Relaxed structures: Cm B4C(010) on P-4m2 CdZnTe2(100) [zincblende (110)]

3 cells of B4C(010) on 4 of CdZnTe2(100), with [101] along [011]; the film is strained by +1.8% and −4.2% in the plane and +0.1% along its normal. The learned potential PET-MAD placed the film on the substrate, for up to three pairs of terminations. DFT then relaxed up to 6 Å on each side of the interface, with the rest of the substrate held and the rest of the film rigid, and the same atoms of each slab alone.

The interface (216 B, 54 C, 20 Cd, 40 Te and 20 Zn atoms), relaxed in r2SCAN+rVV10:
350
Lattice="4.4305 6.3806 0 -13.2915 6.3806 0 0 0 51.84" pbc="T T F"
Te -6.65 4.465 6.735
Te -2.219 4.465 6.735
Te 2.211 4.465 6.735
Te -6.65 10.846 6.735
Cd -8.865 5.92 7.454
Cd -4.434 5.92 7.454
Cd -0.004 5.92 7.454
Cd -8.865 12.3 7.454
Zn -6.648 3.23 9.041
Zn -2.218 3.23 9.041
Zn 2.213 3.23 9.041
Zn -6.648 9.61 9.041
Te -0.003 1.747 9.1
Te -8.864 8.128 9.1
Te -4.434 8.128 9.1
Te -0.003 8.128 9.1
Cd 0 0 11.304
Te -6.646 4.653 11.304
Te -2.215 4.653 11.304
Te 2.215 4.653 11.304
Cd -8.861 6.381 11.304
Cd -4.431 6.381 11.304
Cd 0 6.381 11.304
Te -6.646 11.034 11.304
Te 0 1.727 13.52
Zn -6.646 3.19 13.52
Zn -2.215 3.19 13.52
Zn 2.215 3.19 13.52
Te -8.861 8.108 13.52
Te -4.431 8.108 13.52
Te 0 8.108 13.52
Zn -6.646 9.571 13.52
Cd 0 0 15.735
Te -6.646 4.653 15.735
Te -2.215 4.653 15.735
Te 2.215 4.653 15.735
Cd -8.861 6.381 15.735
Cd -4.431 6.381 15.735
Cd 0 6.381 15.735
Te -6.646 11.034 15.735
Te 0 1.727 17.95
Zn -6.646 3.19 17.95
Zn -2.215 3.19 17.95
Zn 2.215 3.19 17.95
Te -8.861 8.108 17.95
Te -4.431 8.108 17.95
Te 0 8.108 17.95
Zn -6.646 9.571 17.95
Cd 0 0 20.165
Te -6.646 4.653 20.165
Te -2.215 4.653 20.165
Te 2.215 4.653 20.165
Cd -8.861 6.381 20.165
Cd -4.431 6.381 20.165
Cd 0 6.381 20.165
Te -6.646 11.034 20.165
Te -0.073 1.786 22.308
Zn -11.077 9.473 22.289
Zn -6.698 9.473 22.297
Zn -6.568 3.202 22.409
Te -8.894 7.986 22.411
Te -4.384 8.151 22.386
Te 0.095 8.184 22.381
Zn -2.192 3.428 22.517
Cd 4.232 6.354 24.391
Te 2.112 4.562 24.464
Te -6.882 10.919 24.469
Te -6.476 4.821 24.63
Cd -8.998 6.143 24.559
Cd 0.03 6.485 24.598
Cd -4.208 6.503 24.668
Te -2.09 4.74 24.798
Te -4.29 8.717 26.533
Zn -7.512 9.479 26.569
Te 0.1 1.49 26.741
Te -3.755 2.075 26.695
Zn -10.607 9.671 26.664
Zn -5.993 3.584 26.856
Te -9.18 7.533 26.908
B -6.027 8.805 28.017
B 3.277 4.791 28.128
B -2.657 8.577 28.17
Zn -1.561 2.69 28.317
B 3.822 6.378 28.337
B -0.834 8.439 28.447
B -6.779 10.198 28.532
B -1.987 7.148 28.652
B 2.091 5.571 28.84
B -5.335 10.76 28.811
B -1.894 5.537 29.017
B -6.192 7.493 28.993
B -10.651 9.968 29.112
B -8.549 11.557 29.216
B 0.191 7.36 29.342
B -3.471 9.466 29.389
C 0.157 0.254 29.699
C -4.376 2.424 29.732
C -8.544 4.411 29.674
B -0.357 5.069 29.742
C 0.956 6.088 29.691
C -3.265 8 29.691
C -7.851 10.329 29.744
C 1.38 2.797 29.807
B -7.34 5.444 29.847
C -7.474 7.025 29.843
B -4.688 7.199 29.803
B -11.843 7.558 29.833
B -8.983 7.637 29.812
B -9.128 9.366 29.82
B -3.114 3.306 29.855
B -0.079 3.396 29.879
C -3.124 4.913 29.85
B -4.6 5.525 29.879
B -1.594 2.731 30.672
B -5.971 4.9 30.745
B -10.423 7.005 30.671
B -6.099 7.736 30.738
B -1.723 5.582 30.753
B -10.521 9.845 30.821
B 1.899 6.248 31.091
B 3.728 6.365 31.089
B -2.458 8.365 31.107
B -0.713 8.505 31.133
B -6.941 10.51 31.072
B -5.133 10.618 31.098
B -0.775 4.237 31.233
B -9.605 8.484 31.249
B -2.514 4.085 31.274
B -6.895 6.249 31.308
B -5.171 6.398 31.288
B -11.325 8.368 31.29
B -1.698 1.347 31.628
B -10.541 5.623 31.629
B -5.976 9.135 31.641
B -6.121 3.497 31.663
B 2.876 4.879 31.671
B -1.532 6.984 31.675
B -0.239 0.867 32.547
B -9.093 5.126 32.547
B 1.43 5.373 32.548
C 1.395 7.062 32.549
C -3.033 9.19 32.546
B -7.412 9.635 32.547
B -4.532 9.757 32.541
C -7.456 11.322 32.539
B -8.959 11.888 32.541
C 1.048 1.815 32.591
B -4.666 2.992 32.569
B 0.567 3.147 32.578
C -3.387 3.95 32.596
C 0.107 4.483 32.562
B -3.913 5.275 32.585
C -7.814 6.083 32.601
C -4.293 6.631 32.6
B -8.328 7.406 32.566
B -2.985 7.501 32.557
B -0.096 7.631 32.561
C -8.73 8.756 32.581
B -1.685 1.368 33.454
B -6.115 3.495 33.454
B 2.88 4.857 33.462
B -10.546 5.622 33.454
B -1.551 6.984 33.462
B -5.981 9.111 33.462
B -2.489 4.112 33.915
B -0.731 4.251 33.926
B -6.92 6.239 33.915
B -5.161 6.378 33.926
B -11.35 8.366 33.915
B -9.592 8.505 33.926
B 1.941 6.238 33.999
B 3.7 6.379 33.987
B -2.489 8.365 33.999
B -0.731 8.506 33.987
B -6.92 10.491 33.999
B -5.161 10.633 33.987
B -1.552 2.732 34.452
B -5.983 4.858 34.452
B -1.683 5.622 34.459
B -10.413 6.985 34.452
B -6.113 7.749 34.459
B -10.544 9.876 34.459
C 0.108 0.227 35.356
C -4.323 2.354 35.356
C 1.388 2.802 35.355
B -2.995 3.234 35.356
B -0.109 3.376 35.356
C -8.753 4.481 35.356
C -3.043 4.929 35.355
B -0.228 5.121 35.355
B -7.426 5.361 35.356
B -4.539 5.503 35.356
C 1.071 6.071 35.356
C -7.473 7.056 35.355
B -4.659 7.248 35.355
B 0.547 7.39 35.352
B -11.857 7.488 35.356
B -8.97 7.63 35.356
C -3.36 8.198 35.356
B -9.089 9.375 35.355
B -3.883 9.516 35.352
C -7.79 10.325 35.356
B -8.314 11.643 35.352
B -1.551 2.731 36.26
B -5.981 4.857 36.26
B -1.685 5.622 36.252
B -10.412 6.984 36.26
B -6.115 7.749 36.252
B -10.546 9.876 36.252
B 1.941 6.239 36.713
B 3.7 6.378 36.725
B -2.489 8.366 36.713
B -0.731 8.505 36.725
B -6.92 10.493 36.713
B -5.161 10.631 36.725
B -2.489 4.111 36.797
B -0.731 4.252 36.785
B -6.92 6.238 36.797
B -5.161 6.379 36.785
B -11.35 8.365 36.797
B -9.592 8.506 36.785
B -1.683 1.369 37.257
B -6.113 3.495 37.257
B 2.878 4.858 37.25
B -10.544 5.622 37.257
B -1.552 6.985 37.25
B -5.983 9.112 37.25
B -0.228 0.868 38.154
C 1.071 1.817 38.154
B -4.659 2.994 38.154
B 0.547 3.136 38.151
C -3.36 3.944 38.154
C 0.108 4.481 38.155
B -9.089 5.121 38.154
B -3.883 5.263 38.151
B 1.435 5.361 38.154
C -7.79 6.071 38.154
C -4.323 6.608 38.155
C 1.388 7.056 38.154
B -8.314 7.39 38.151
B -2.995 7.488 38.154
B -0.109 7.63 38.155
C -8.753 8.735 38.155
C -3.043 9.183 38.154
B -7.426 9.615 38.154
B -4.539 9.757 38.155
C -7.473 11.31 38.154
B -8.97 11.884 38.155
B -1.685 1.368 39.05
B -6.115 3.495 39.05
B 2.88 4.857 39.058
B -10.546 5.622 39.05
B -1.551 6.984 39.058
B -5.981 9.111 39.058
B -2.489 4.112 39.511
B -0.731 4.251 39.523
B -6.92 6.239 39.511
B -5.161 6.378 39.523
B -11.35 8.366 39.511
B -9.592 8.505 39.523
B 1.941 6.238 39.595
B 3.7 6.379 39.583
B -2.489 8.365 39.595
B -0.731 8.506 39.583
B -6.92 10.491 39.595
B -5.161 10.633 39.583
B -1.552 2.732 40.049
B -5.983 4.858 40.049
B -10.413 6.985 40.049
B -1.683 5.622 40.056
B -6.113 7.749 40.056
B -10.544 9.876 40.056
C 0.123 0.225 40.919
C -4.308 2.352 40.919
B -3.003 3.249 40.942
C -8.739 4.479 40.919
B -7.433 5.376 40.942
C 1.058 6.057 40.926
B 0.583 7.391 40.917
B -11.864 7.503 40.942
C -3.373 8.184 40.926
B -3.848 9.518 40.917
C -7.803 10.311 40.926
B -8.278 11.645 40.917
C 1.387 2.796 40.962
B -0.095 3.381 40.968
C -3.044 4.923 40.962
B -0.228 5.117 40.956
B -4.525 5.508 40.968
C -7.474 7.05 40.962
B -4.659 7.244 40.956
B -8.956 7.635 40.968
B -9.089 9.371 40.956
B -1.548 2.745 41.844
B -5.978 4.872 41.844
B -10.409 6.999 41.844
B -1.691 5.621 41.873
B -6.122 7.748 41.873
B -10.552 9.875 41.873
B 3.66 6.368 42.229
B -0.77 8.495 42.229
B -5.201 10.622 42.229
B 1.933 6.243 42.254
B -2.498 8.37 42.254
B -6.928 10.497 42.254
B -2.51 4.113 42.382
B -0.7 4.256 42.413
B -6.941 6.239 42.382
B -5.13 6.383 42.413
B -11.371 8.366 42.382
B -9.561 8.51 42.413
B -1.694 1.345 42.751
B -6.124 3.472 42.751
B 2.856 4.873 42.843
B -10.555 5.599 42.751
B -1.574 7 42.843
B -6.005 9.127 42.843
B -0.154 7.624 43.622
B -4.585 9.751 43.622
B -9.015 11.878 43.622
B -0.301 0.811 43.679
C 1.019 1.755 43.727
B -4.731 2.938 43.679
C -3.411 3.881 43.727
B -9.162 5.064 43.679
B 1.436 5.407 43.706
C -7.842 6.008 43.727
C 1.353 7.021 43.749
B -2.994 7.534 43.706
C -3.078 9.148 43.749
B -7.425 9.661 43.706
C -7.509 11.275 43.749
C 0.153 4.496 43.849
C -4.278 6.623 43.849
C -8.708 8.75 43.849
B 0.284 2.993 44.176
B -4.146 5.12 44.176
B -8.577 7.247 44.176
B -1.795 1.248 44.498
B -6.226 3.375 44.498
B -10.656 5.502 44.498
B -2.312 3.353 44.571
B -6.742 5.48 44.571
B -11.173 7.607 44.571
B -0.786 4.052 44.967
B -5.216 6.179 44.967
B -9.647 8.306 44.967
B -1.131 2.558 45.284
B -5.562 4.685 45.284
B -9.992 6.812 45.284

The strained slab of Cm B4C(010) alone (216 B and 54 C atoms), relaxed in r2SCAN+rVV10:
270
Lattice="4.4305 6.3806 0 -13.2915 6.3806 0 0 0 30.24" pbc="T T F"
B -1.036 6.83 6.541
B -5.467 8.957 6.541
B -9.898 11.084 6.541
B 3.707 6.177 6.922
B -0.724 8.304 6.922
B -5.155 10.431 6.922
B 2.156 5.444 7.21
B -2.274 7.571 7.21
B -6.705 9.698 7.21
B -1.772 5.579 7.401
B -6.202 7.706 7.401
B -10.633 9.833 7.401
B 0.388 7.259 7.551
B -4.043 9.386 7.551
B -8.473 11.512 7.551
C -4.187 2.378 8.015
C -8.617 4.505 8.015
C -13.048 6.632 8.015
C 1.104 6.044 8.101
C -3.326 8.171 8.101
C -7.757 10.297 8.101
C 1.385 2.812 8.159
B -2.925 3.316 8.175
B -0.105 3.406 8.247
C -3.046 4.939 8.159
B -0.266 5.106 8.175
B -7.355 5.443 8.175
B -4.536 5.533 8.247
C -7.476 7.066 8.158
B -4.697 7.233 8.174
B -11.786 7.57 8.175
B -8.966 7.66 8.247
B -9.127 9.359 8.174
B -1.514 2.79 9.062
B -5.944 4.917 9.062
B -1.64 5.637 9.14
B -10.375 7.044 9.062
B -6.07 7.764 9.14
B -10.501 9.89 9.14
B 1.988 6.291 9.47
B 3.794 6.419 9.464
B -2.442 8.418 9.47
B -0.636 8.546 9.464
B -6.873 10.545 9.47
B -5.067 10.673 9.464
B -2.443 4.149 9.645
B -0.722 4.29 9.641
B -6.873 6.276 9.645
B -5.152 6.417 9.641
B -11.304 8.403 9.645
B -9.583 8.544 9.641
B -1.631 1.404 10.005
B -6.062 3.531 10.005
B 2.944 4.92 10.028
B -10.492 5.658 10.005
B -1.487 7.047 10.028
B -5.917 9.174 10.028
B -0.179 0.909 10.92
B -4.61 3.036 10.92
B 0.588 3.194 10.945
C 0.18 4.543 10.944
B -9.04 5.163 10.92
B -3.843 5.321 10.945
B 1.501 5.419 10.922
C -4.251 6.67 10.944
C 1.459 7.106 10.911
B -8.274 7.448 10.945
B -2.93 7.546 10.922
B -0.038 7.677 10.909
C -8.681 8.797 10.944
C -2.972 9.233 10.911
B -7.36 9.673 10.922
B -4.469 9.803 10.909
C -7.402 11.36 10.911
B -8.899 11.93 10.909
C 1.096 1.868 10.959
C -3.335 3.995 10.959
C -7.765 6.122 10.959
B -1.627 1.408 11.819
B -6.058 3.535 11.819
B 2.938 4.897 11.827
B -10.488 5.662 11.819
B -1.493 7.024 11.827
B -5.923 9.151 11.827
B -2.431 4.152 12.28
B -0.673 4.291 12.292
B -6.862 6.279 12.28
B -5.104 6.418 12.292
B -11.292 8.406 12.28
B -9.534 8.544 12.292
B 1.999 6.278 12.364
B 3.757 6.419 12.352
B -2.431 8.405 12.364
B -0.673 8.546 12.352
B -6.862 10.531 12.364
B -5.104 10.673 12.352
B -1.495 2.772 12.817
B -5.925 4.898 12.817
B -1.625 5.662 12.824
B -10.356 7.025 12.817
B -6.056 7.789 12.824
B -10.486 9.916 12.824
C 0.165 0.267 13.722
C -4.265 2.394 13.722
C 1.446 2.842 13.721
B -2.938 3.274 13.721
B -0.051 3.416 13.722
C -8.696 4.521 13.722
C -2.985 4.969 13.721
B -0.171 5.161 13.72
B -7.368 5.401 13.721
B -4.482 5.543 13.722
C 1.128 6.111 13.721
C -7.415 7.096 13.721
B -4.601 7.288 13.72
B 0.605 7.43 13.717
B -11.799 7.528 13.721
B -8.912 7.67 13.722
C -3.302 8.238 13.721
B -9.032 9.415 13.72
B -3.826 9.556 13.717
C -7.733 10.365 13.721
B -8.256 11.683 13.717
B -1.493 2.771 14.625
B -5.924 4.897 14.625
B -1.627 5.662 14.617
B -10.354 7.024 14.625
B -6.058 7.789 14.617
B -10.488 9.915 14.617
B 1.999 6.279 15.079
B 3.757 6.418 15.09
B -2.431 8.406 15.079
B -0.673 8.544 15.09
B -6.862 10.533 15.079
B -5.104 10.671 15.09
B -2.431 4.151 15.162
B -0.673 4.292 15.15
B -6.862 6.278 15.162
B -5.104 6.419 15.15
B -11.292 8.405 15.162
B -9.534 8.546 15.15
B -1.625 1.408 15.623
B -6.056 3.535 15.623
B 2.936 4.898 15.616
B -10.486 5.662 15.623
B -1.495 7.025 15.616
B -5.925 9.152 15.616
B -0.171 0.908 16.519
C 1.128 1.857 16.52
B -4.601 3.034 16.519
B 0.605 3.176 16.516
C -3.302 3.984 16.52
C 0.165 4.521 16.52
B -9.032 5.161 16.519
B -3.826 5.303 16.516
B 1.493 5.401 16.519
C -7.733 6.111 16.52
C -4.265 6.648 16.52
C 1.446 7.096 16.519
B -8.256 7.43 16.516
B -2.938 7.528 16.519
B -0.051 7.67 16.52
C -8.696 8.775 16.52
C -2.985 9.223 16.519
B -7.368 9.655 16.519
B -4.482 9.797 16.52
C -7.415 11.35 16.519
B -8.912 11.924 16.52
B -1.627 1.408 17.416
B -6.058 3.535 17.416
B 2.938 4.897 17.424
B -10.488 5.662 17.416
B -1.493 7.024 17.424
B -5.923 9.151 17.424
B -2.431 4.152 17.877
B -0.673 4.291 17.888
B -6.862 6.279 17.877
B -5.104 6.418 17.888
B 3.757 6.419 17.949
B -11.292 8.406 17.877
B -9.534 8.544 17.888
B -0.673 8.546 17.949
B -5.104 10.673 17.949
B 1.999 6.278 17.961
B -2.431 8.405 17.961
B -6.862 10.531 17.961
B -1.495 2.772 18.414
B -5.925 4.898 18.414
B -1.625 5.662 18.421
B -10.356 7.025 18.414
B -6.056 7.789 18.421
B -10.486 9.916 18.421
C 0.18 0.265 19.284
C -4.25 2.392 19.284
C 1.444 2.836 19.328
B -2.945 3.289 19.307
B -0.037 3.421 19.334
C -8.681 4.519 19.284
C -2.986 4.963 19.328
B -0.17 5.157 19.322
B -7.376 5.416 19.307
B -4.467 5.548 19.334
C 1.115 6.098 19.291
C -7.417 7.09 19.328
B -4.601 7.284 19.322
B 0.64 7.431 19.282
B -11.806 7.543 19.307
B -8.898 7.675 19.334
C -3.315 8.224 19.291
B -9.031 9.411 19.322
B -3.79 9.558 19.282
C -7.746 10.351 19.291
B -8.221 11.685 19.282
B -1.49 2.785 20.209
B -5.921 4.912 20.209
B -1.633 5.661 20.238
B -10.351 7.039 20.209
B -6.064 7.788 20.238
B -10.494 9.915 20.238
B 1.99 6.283 20.619
B 3.718 6.408 20.594
B -2.44 8.41 20.619
B -0.712 8.535 20.594
B -6.871 10.537 20.619
B -5.143 10.662 20.594
B -2.453 4.153 20.747
B -6.883 6.279 20.747
B -11.314 8.406 20.747
B -0.642 4.296 20.779
B -5.073 6.423 20.779
B -9.503 8.55 20.779
B -1.636 1.385 21.116
B -6.067 3.512 21.116
B -10.497 5.639 21.116
B 2.914 4.913 21.208
B -1.517 7.04 21.208
B -5.947 9.167 21.208
B -0.243 0.851 22.044
B -4.674 2.978 22.044
B -9.104 5.104 22.044
B -0.097 7.664 21.987
B -4.527 9.791 21.987
B -8.958 11.918 21.987
C 1.077 1.795 22.093
C -3.353 3.921 22.093
B 1.494 5.447 22.071
C -7.784 6.048 22.093
C 1.41 7.061 22.114
B -2.936 7.574 22.071
C -3.02 9.188 22.114
B -7.367 9.701 22.071
C -7.451 11.315 22.114
C 0.211 4.536 22.214
C -4.22 6.663 22.214
C -8.65 8.79 22.214
B 0.342 3.033 22.542
B -4.089 5.16 22.542
B -8.519 7.287 22.542
B -1.737 1.288 22.863
B -6.168 3.415 22.863
B -2.254 3.393 22.936
B -10.598 5.542 22.863
B -6.684 5.52 22.936
B -11.115 7.647 22.936
B -0.728 4.092 23.333
B -5.159 6.219 23.333
B -9.589 8.346 23.333
B -1.074 2.598 23.649
B -5.504 4.725 23.649
B -9.935 6.852 23.649
